Relaxed structures: I41md TaP(101) on I4mm Pb2ZrTiO6(100) [perovskite (110)]

5 cells of TaP(101) on 2 of Pb2ZrTiO6(100), with [1-5-1] along [011]; the film is strained by −0.1% and −3.9% in the plane and +1.6% along its normal. The learned potential PET-MAD placed the film on the substrate, for up to three pairs of terminations. DFT then relaxed up to 6 Å on each side of the interface, with the rest of the substrate held and the rest of the film rigid, and the same atoms of each slab alone.

The interface (84 O, 40 P, 28 Pb, 40 Ta, 14 Ti and 14 Zr atoms), relaxed in r2SCAN+rVV10:
220
Lattice="5.683 8.287 0 -5.683 8.287 0 0 0 46.08" pbc="T T F"
O -1.329 2.398 6.626
O -1.329 10.686 6.626
O -3.869 6.647 6.666
O 1.814 6.647 6.666
Pb -2.562 4.222 7.349
Pb -2.562 12.509 7.349
Pb -2.904 8.487 7.625
Pb 2.779 8.487 7.625
O -0.202 4.531 7.758
Zr 0.247 6.495 7.801
O -0.202 12.818 7.758
Zr 0.247 14.782 7.801
O 0.293 0.46 7.857
Ti -0.091 2.329 7.893
O 0.293 8.747 7.857
Ti -0.091 10.616 7.893
O 1.728 2.713 8.741
O 1.728 11 8.741
O -1.639 6.805 9.004
O 4.044 6.805 9.004
O -1.105 2.457 9.385
O -4.407 6.538 9.439
O 1.276 6.538 9.439
O -1.105 10.744 9.385
Ti -2.76 6.496 10.49
Ti 2.923 6.496 10.49
O -3.028 8.716 10.46
O 2.655 8.716 10.46
Zr -2.872 10.689 10.493
Zr 2.811 10.689 10.493
O -2.652 4.661 10.566
O 3.03 4.661 10.566
Pb -5.523 8.395 10.638
Pb 0.16 8.395 10.638
Pb -0.098 4.305 10.69
Pb -0.098 12.592 10.69
O -4.221 6.781 11.941
O -1.462 6.781 11.941
O 1.462 6.78 11.941
O 4.221 6.78 11.941
O -1.379 2.637 12.025
O 1.379 2.637 12.025
O -1.379 10.924 12.025
O 1.379 10.924 12.025
O 0 0.531 13.404
Ti 0 2.364 13.404
Pb -2.841 4.212 13.404
Pb 2.841 4.212 13.404
O 0 4.537 13.404
Zr 0 6.49 13.404
Pb -2.841 8.356 13.404
Pb 2.841 8.356 13.404
O 0 8.818 13.404
Ti 0 10.651 13.404
O 0 12.824 13.404
Zr 0 14.777 13.404
O -1.379 2.637 14.783
O 1.379 2.637 14.783
O -1.379 10.924 14.783
O 1.379 10.924 14.783
O -4.221 6.781 14.866
O -1.462 6.781 14.866
O 1.462 6.78 14.866
O 4.221 6.78 14.866
Pb 0 0.069 16.245
Pb 0 4.212 16.245
O -2.841 4.674 16.245
O 2.841 4.674 16.245
Ti -2.841 6.507 16.245
Ti 2.841 6.507 16.245
Pb 0 8.356 16.245
O -2.842 8.68 16.245
O 2.841 8.68 16.245
Zr -2.841 10.633 16.245
Zr 2.841 10.633 16.245
Pb 0 12.499 16.245
O -4.221 6.781 17.624
O -1.462 6.781 17.624
O 1.462 6.78 17.624
O 4.221 6.78 17.624
O -1.379 2.637 17.708
O 1.379 2.637 17.708
O -1.379 10.924 17.708
O 1.379 10.924 17.708
O 0 0.531 19.087
Ti 0 2.364 19.087
Pb -2.841 4.212 19.087
Pb 2.841 4.212 19.087
O 0 4.537 19.087
Zr 0 6.49 19.087
Pb -2.841 8.356 19.087
Pb 2.841 8.356 19.087
O 0 8.818 19.087
Ti 0 10.651 19.087
O 0 12.824 19.087
Zr 0 14.777 19.087
O -1.379 2.637 20.466
O 1.379 2.637 20.466
O -1.47 6.721 20.468
O -1.379 10.924 20.466
O 1.379 10.924 20.466
O -4.202 6.73 20.556
O 1.459 6.682 20.635
O 4.261 6.773 20.588
Pb -0.262 4.452 21.755
O -2.72 4.659 21.843
Pb -0.23 8.408 21.779
Pb 5.384 8.566 21.767
O -2.67 8.657 21.797
O 2.867 8.722 21.849
Pb -0.22 12.64 21.755
O 3.004 4.694 21.911
Zr -2.919 10.611 21.941
Ti -2.938 6.53 22.002
Ti 2.797 6.526 22.013
Zr 2.765 10.73 22
O -1.241 6.596 23.075
O -1.267 10.905 23.201
O 1.316 2.12 23.351
O -1.367 2.267 23.407
O -4.128 6.754 23.417
O 4.396 7.057 23.431
O 1.72 6.657 23.522
O 1.483 10.983 23.585
O 0.151 8.63 24.375
Ti -0.033 10.397 24.411
O 0.06 4.39 24.461
Ti 0.075 2.53 24.56
Zr -0.007 6.414 24.601
Zr 0.162 15.421 24.819
Pb 2.799 8.68 24.854
O -0.393 0.783 25.581
Pb -2.545 12.743 25.582
Pb -2.588 8.822 25.759
O 1.525 2.582 25.945
O -0.452 13.893 25.851
O -0.85 10.912 25.979
Pb -2.539 4.172 26.05
O -1.124 7.046 26.165
O 3.857 7.45 27.124
P 1.234 5.713 27.368
P -4.314 7.389 27.428
P 1.245 9.099 27.424
P 1.224 2.451 27.54
P 1.15 12.38 27.648
Ta 5.082 8.998 27.844
Ta -0.637 14.11 27.906
Ta -0.53 7.401 27.997
Ta -0.629 10.714 27.954
Ta -0.51 4.113 28.171
Ta 2.555 4.137 28.837
Ta 2.558 7.419 28.776
Ta -3.14 9.066 28.839
Ta -3.16 5.729 28.869
Ta 2.507 10.727 28.85
P -0.927 2.385 29.835
P 4.794 7.433 29.85
P -0.905 12.404 29.834
P -0.926 5.781 29.885
P -0.898 9.074 29.859
P 2.119 5.783 30.655
P -3.543 7.414 30.681
P 2.123 9.054 30.662
P -3.546 10.737 30.662
P 2.144 12.379 30.697
Ta 0.382 0.785 31.239
Ta 0.362 4.094 31.237
Ta 0.373 10.738 31.24
Ta 0.378 14.043 31.239
Ta 0.36 7.418 31.257
Ta -2.237 5.76 32.026
Ta 3.446 7.418 32.009
Ta -2.236 9.078 32.01
Ta 3.449 10.713 32.011
Ta -2.241 12.399 31.997
P -0.01 2.442 33.113
P -0.01 5.757 33.113
P -0.01 9.072 33.113
P -0.01 12.387 33.113
P -0.01 15.702 33.113
P -2.636 4.101 33.886
P 3.047 5.758 33.886
P -2.636 7.416 33.886
P 3.047 9.073 33.886
P -2.636 10.731 33.886
Ta 1.29 4.102 34.464
Ta 1.29 7.417 34.464
Ta -4.393 9.074 34.464
Ta 1.29 10.732 34.464
Ta 1.29 14.047 34.464
Ta -1.337 2.443 35.242
Ta -1.337 5.758 35.242
Ta 4.346 7.415 35.242
Ta -1.337 9.072 35.242
Ta -1.337 12.387 35.242
P 0.908 2.445 36.298
P 0.908 5.76 36.298
P -4.775 7.417 36.298
P 0.908 9.075 36.298
P 0.908 12.39 36.298
P -1.716 4.1 37.164
P -1.716 7.415 37.164
P 3.967 9.072 37.164
P -1.716 10.729 37.164
P -1.716 14.044 37.164
Ta 2.164 4.102 37.71
Ta -3.519 5.76 37.71
Ta 2.164 7.417 37.71
Ta -3.519 9.075 37.71
Ta 2.164 10.732 37.71
Ta -0.315 2.441 38.347
Ta -0.315 5.756 38.347
Ta -0.315 9.071 38.347
Ta -0.315 12.386 38.347
Ta -0.315 15.7 38.347
P 1.726 5.764 39.59
P -3.957 7.421 39.59
P 1.726 9.079 39.59
P -3.957 10.736 39.59
P 1.726 12.393 39.59

The strained slab of I41md TaP(101) alone (40 P and 40 Ta atoms), relaxed in r2SCAN+rVV10:
80
Lattice="5.683 8.287 0 -5.683 8.287 0 0 0 25.6" pbc="T T F"
P 1.38 2.439 6.755
P 1.38 5.754 6.755
P -4.303 7.412 6.755
P 1.38 9.069 6.755
P 1.38 12.384 6.755
Ta -0.335 0.782 7.391
Ta -0.335 4.097 7.39
Ta -0.335 7.412 7.39
Ta -0.335 10.726 7.39
Ta -0.335 14.041 7.39
Ta 2.69 4.097 8.089
Ta -2.993 5.755 8.089
Ta 2.69 7.412 8.089
Ta -2.993 9.069 8.089
Ta 2.69 10.727 8.089
P -0.769 2.439 9.162
P -0.769 5.754 9.162
P 4.914 7.412 9.162
P -0.769 9.069 9.162
P -0.769 12.384 9.162
P 2.312 5.754 9.95
P -3.37 7.412 9.95
P 2.312 9.069 9.95
P -3.37 10.727 9.95
P 2.312 12.384 9.95
Ta 0.548 4.097 10.516
Ta 0.548 7.412 10.516
Ta -5.135 9.069 10.516
Ta 0.548 10.726 10.516
Ta 0.548 14.041 10.516
Ta -2.061 5.755 11.301
Ta 3.622 7.412 11.301
Ta -2.061 9.069 11.301
Ta 3.622 10.727 11.301
Ta -2.061 12.384 11.301
P 0.168 2.439 12.401
P 0.168 5.754 12.401
P 0.168 9.068 12.401
P 0.168 12.383 12.401
P 0.168 15.698 12.401
P -2.458 4.097 13.174
P 3.225 5.755 13.174
P -2.458 7.412 13.174
P 3.225 9.07 13.174
P -2.458 10.727 13.174
Ta 1.468 4.098 13.753
Ta 1.468 7.413 13.753
Ta -4.215 9.071 13.753
Ta 1.468 10.728 13.753
Ta 1.468 14.043 13.753
Ta -1.16 2.439 14.53
Ta -1.16 5.754 14.53
Ta 4.523 7.411 14.53
Ta -1.16 9.069 14.53
Ta -1.16 12.383 14.53
P 1.086 2.441 15.587
P 1.086 5.756 15.587
P -4.597 7.414 15.587
P 1.086 9.071 15.587
P 1.086 12.386 15.587
P -1.539 4.096 16.452
P -1.539 7.411 16.452
P 4.144 9.068 16.452
P -1.539 10.726 16.452
P -1.539 14.04 16.452
Ta 2.341 4.099 16.998
Ta -3.342 5.756 16.998
Ta 2.341 7.413 16.998
Ta -3.341 9.071 16.998
Ta 2.341 10.728 16.998
Ta -0.137 2.437 17.636
Ta -0.137 5.752 17.636
Ta -0.137 9.067 17.636
Ta -0.137 12.382 17.636
Ta -0.137 15.697 17.636
P 1.904 5.76 18.878
P -3.779 7.417 18.878
P 1.904 9.075 18.878
P -3.779 10.732 18.878
P 1.904 12.39 18.878

The interface (84 O, 40 P, 28 Pb, 40 Ta, 14 Ti and 14 Zr atoms), relaxed in r2SCAN+rVV10:
220
Lattice="5.683 8.287 0 -5.683 8.287 0 0 0 46.08" pbc="T T F"
O -1.329 2.398 6.952
O -3.869 6.647 6.992
O 1.814 6.647 6.992
O -1.329 10.686 6.952
Pb -2.562 4.222 7.675
Pb -2.562 12.509 7.675
Pb -2.904 8.487 7.951
Pb 2.779 8.487 7.951
O -0.202 4.531 8.084
Zr 0.247 6.495 8.127
O -0.202 12.818 8.084
Zr 0.247 14.782 8.127
O 0.293 0.46 8.183
Ti -0.091 2.329 8.219
O 0.293 8.747 8.183
Ti -0.091 10.616 8.219
O 1.728 2.713 9.068
O 1.728 11 9.068
O -1.639 6.805 9.33
O 4.044 6.805 9.33
O -1.105 2.457 9.711
O -1.105 10.744 9.711
O -4.407 6.538 9.765
O 1.276 6.538 9.765
Ti -2.76 6.496 10.816
Ti 2.923 6.496 10.816
O -3.028 8.716 10.786
O 2.655 8.716 10.786
Zr -2.872 10.689 10.819
Zr 2.811 10.689 10.819
O -2.652 4.661 10.892
O 3.03 4.661 10.892
Pb -0.098 4.305 11.016
Pb -5.523 8.395 10.964
Pb 0.16 8.395 10.964
Pb -0.098 12.592 11.016
O -4.221 6.781 12.268
O -1.462 6.781 12.268
O 1.462 6.78 12.268
O 4.221 6.78 12.268
O -1.379 2.637 12.351
O 1.379 2.637 12.351
O -1.379 10.924 12.351
O 1.379 10.924 12.351
O 0 0.531 13.73
Ti 0 2.364 13.73
Pb -2.841 4.212 13.73
Pb 2.841 4.212 13.73
O 0 4.537 13.73
Zr 0 6.49 13.73
Pb -2.841 8.356 13.73
Pb 2.841 8.356 13.73
O 0 8.818 13.73
Ti 0 10.651 13.73
O 0 12.824 13.73
Zr 0 14.777 13.73
O -1.379 2.637 15.109
O 1.379 2.637 15.109
O -1.379 10.924 15.109
O 1.379 10.924 15.109
O -4.221 6.781 15.192
O -1.462 6.781 15.192
O 1.462 6.78 15.192
O 4.221 6.78 15.192
Pb 0 0.069 16.571
Pb 0 4.212 16.571
O -2.841 4.674 16.571
O 2.841 4.674 16.571
Ti -2.841 6.507 16.571
Ti 2.841 6.507 16.571
Pb 0 8.356 16.571
O -2.842 8.68 16.571
O 2.841 8.68 16.571
Zr -2.841 10.633 16.571
Zr 2.841 10.633 16.571
Pb 0 12.499 16.571
O -1.379 2.637 18.034
O 1.379 2.637 18.034
O -4.221 6.781 17.951
O -1.462 6.781 17.951
O 1.462 6.78 17.951
O 4.221 6.78 17.951
O -1.379 10.924 18.034
O 1.379 10.924 18.034
O 0 0.531 19.413
Ti 0 2.364 19.413
Pb -2.841 4.212 19.413
Pb 2.841 4.212 19.413
O 0 4.537 19.413
Zr 0 6.49 19.413
Pb -2.841 8.356 19.413
Pb 2.841 8.356 19.413
O 0 8.818 19.413
Ti 0 10.651 19.413
O 0 12.824 19.413
Zr 0 14.777 19.413
O -1.379 2.637 20.792
O 1.379 2.637 20.792
O -1.56 6.719 20.818
O 4.14 6.704 20.846
O -1.379 10.924 20.792
O 1.379 10.924 20.792
O -4.308 6.707 20.927
O 1.376 6.706 20.935
Pb 0.256 4.475 22.052
Pb 0.221 12.705 22.104
O -3.005 4.63 22.25
O 2.734 4.668 22.241
Pb 0.207 8.359 22.218
O 2.753 8.64 22.218
O -2.951 8.692 22.209
Zr 2.909 10.63 22.247
Zr -2.784 10.658 22.248
Ti -2.816 6.489 22.296
Ti 2.979 6.52 22.353
Pb -5.475 8.351 22.401
O 1.115 2.596 23.413
O 1.077 10.682 23.4
O -1.49 6.656 23.583
O 4.289 6.619 23.682
O 1.392 6.677 23.724
O -4.238 6.759 23.677
O -1.725 2.522 23.997
O -1.757 10.799 24.047
Ti 0.027 2.513 24.789
Ti -0.005 10.598 24.782
O -0.111 0.674 24.979
Zr -0.114 6.555 25.033
O -0.332 8.735 25.031
O -0.117 12.617 24.971
O -0.313 4.516 25.082
Zr 0.267 14.597 25.31
Pb 3.117 4.673 25.366
Pb 3.266 8.425 25.375
Pb -2.782 8.814 25.382
Pb -2.68 4.233 25.488
O 1.488 2.845 26.125
O 1.449 10.379 26.129
O 4.394 6.617 26.431
O -1.978 6.605 26.562
P 1.071 6.593 27.478
P -4.62 8.211 27.526
P 1.04 3.137 27.642
P 1.048 10.043 27.646
P 1.045 13.215 27.565
P -2.069 3.264 28.203
P -2.078 6.594 28.203
P -2.076 9.906 28.204
P 3.5 8.338 28.28
P -2.191 13.122 28.254
Ta -0.385 14.873 28.748
Ta -0.271 4.917 28.839
Ta -0.274 8.273 28.835
Ta -0.329 1.531 28.875
Ta -0.346 11.619 28.895
Ta -3.36 4.946 29.636
Ta 2.305 6.588 29.625
Ta -3.365 8.228 29.631
Ta 2.312 9.962 29.682
Ta -3.374 11.499 29.679
P 0.075 3.257 30.719
P 0.091 6.59 30.706
P -5.597 8.193 30.712
P 0.076 9.912 30.724
P 0.087 13.265 30.713
P 2.696 4.933 31.509
P -2.972 6.588 31.51
P 2.697 8.24 31.511
P -2.971 9.881 31.536
P 2.712 11.581 31.538
Ta -1.207 4.932 32.073
Ta 4.453 6.584 32.084
Ta -1.209 8.24 32.077
Ta 4.463 9.891 32.081
Ta -1.221 11.566 32.083
Ta 1.389 3.275 32.865
Ta 1.389 6.59 32.865
Ta -4.294 8.247 32.865
Ta 1.389 9.905 32.865
Ta 1.389 13.219 32.865
P -0.84 3.265 33.961
P -0.84 6.58 33.961
P 4.843 8.237 33.961
P -0.84 9.894 33.961
P -0.84 13.209 33.961
P 1.715 4.927 34.745
P -3.968 6.584 34.745
P 1.715 8.242 34.745
P -3.968 9.899 34.745
P 1.715 11.556 34.745
Ta -2.183 4.926 35.265
Ta 3.5 6.583 35.265
Ta -2.183 8.241 35.265
Ta 3.5 9.898 35.265
Ta -2.183 11.555 35.265
Ta 0.447 3.268 36.139
Ta 0.447 6.583 36.139
Ta -5.236 8.24 36.139
Ta 0.447 9.897 36.139
Ta 0.447 13.212 36.139
P -1.842 3.271 37.074
P -1.842 6.585 37.074
P 3.841 8.243 37.074
P -1.842 9.9 37.074
P -1.842 13.215 37.074
P 0.822 1.611 38.13
P 0.822 4.925 38.13
P 0.822 8.24 38.13
P 0.822 11.555 38.13
P 0.822 14.87 38.13
Ta -3.002 4.928 38.485
Ta 2.681 6.585 38.485
Ta -3.002 8.242 38.485
Ta 2.681 9.9 38.485
Ta -3.002 11.557 38.485
Ta -0.735 3.27 39.148
Ta -0.735 6.585 39.148
Ta 4.948 8.242 39.148
Ta -0.735 9.9 39.148
Ta -0.735 13.215 39.148

The strained slab of I41md TaP(101) alone (40 P and 40 Ta atoms), relaxed in r2SCAN+rVV10:
80
Lattice="5.683 8.287 0 -5.683 8.287 0 0 0 25.6" pbc="T T F"
P 1.135 3.273 6.989
P 1.135 6.588 6.989
P -4.548 8.246 6.989
P 1.135 9.903 6.989
P 1.135 13.218 6.989
P -2.053 3.274 7.711
P -2.053 6.588 7.711
P 3.63 8.246 7.711
P -2.053 9.903 7.711
P -2.053 13.218 7.711
Ta -0.246 1.616 8.291
Ta -0.246 4.931 8.291
Ta -0.246 8.246 8.291
Ta -0.246 11.56 8.291
Ta -0.246 14.875 8.291
Ta -3.325 4.931 9.081
Ta 2.358 6.589 9.081
Ta -3.325 8.246 9.081
Ta 2.358 9.903 9.081
Ta -3.325 11.561 9.081
P 0.122 3.273 10.179
P 0.122 6.588 10.179
P -5.561 8.245 10.179
P 0.122 9.903 10.179
P 0.122 13.218 10.179
P 2.736 4.931 10.988
P -2.947 6.589 10.988
P 2.736 8.246 10.988
P -2.947 9.904 10.988
P 2.736 11.561 10.988
Ta -1.187 4.93 11.562
Ta 4.496 6.587 11.562
Ta -1.187 8.244 11.562
Ta 4.496 9.902 11.562
Ta -1.187 11.559 11.562
Ta 1.429 3.277 12.341
Ta 1.429 6.591 12.341
Ta -4.254 8.249 12.341
Ta 1.429 9.906 12.341
Ta 1.429 13.221 12.341
P -0.8 3.266 13.438
P -0.8 6.581 13.438
P 4.883 8.239 13.438
P -0.8 9.896 13.438
P -0.8 13.211 13.438
P 1.755 4.928 14.221
P -3.928 6.586 14.221
P 1.755 8.243 14.221
P -3.928 9.901 14.221
P 1.755 11.558 14.221
Ta -2.143 4.927 14.741
Ta 3.54 6.585 14.741
Ta -2.143 8.242 14.741
Ta 3.54 9.9 14.741
Ta -2.143 11.557 14.741
Ta 0.487 3.269 15.615
Ta 0.487 6.584 15.615
Ta -5.196 8.242 15.615
Ta 0.487 9.899 15.615
Ta 0.487 13.214 15.615
P -1.802 3.272 16.55
P -1.802 6.587 16.55
P 3.881 8.244 16.55
P -1.802 9.902 16.55
P -1.802 13.217 16.55
P 0.862 1.612 17.606
P 0.862 4.927 17.606
P 0.862 8.242 17.606
P 0.862 11.557 17.606
P 0.862 14.871 17.606
Ta -2.962 4.929 17.962
Ta 2.721 6.587 17.962
Ta -2.962 8.244 17.962
Ta 2.721 9.901 17.962
Ta -2.962 11.559 17.962
Ta -0.695 3.272 18.624
Ta -0.695 6.587 18.624
Ta 4.988 8.244 18.624
Ta -0.695 9.901 18.624
Ta -0.695 13.216 18.624
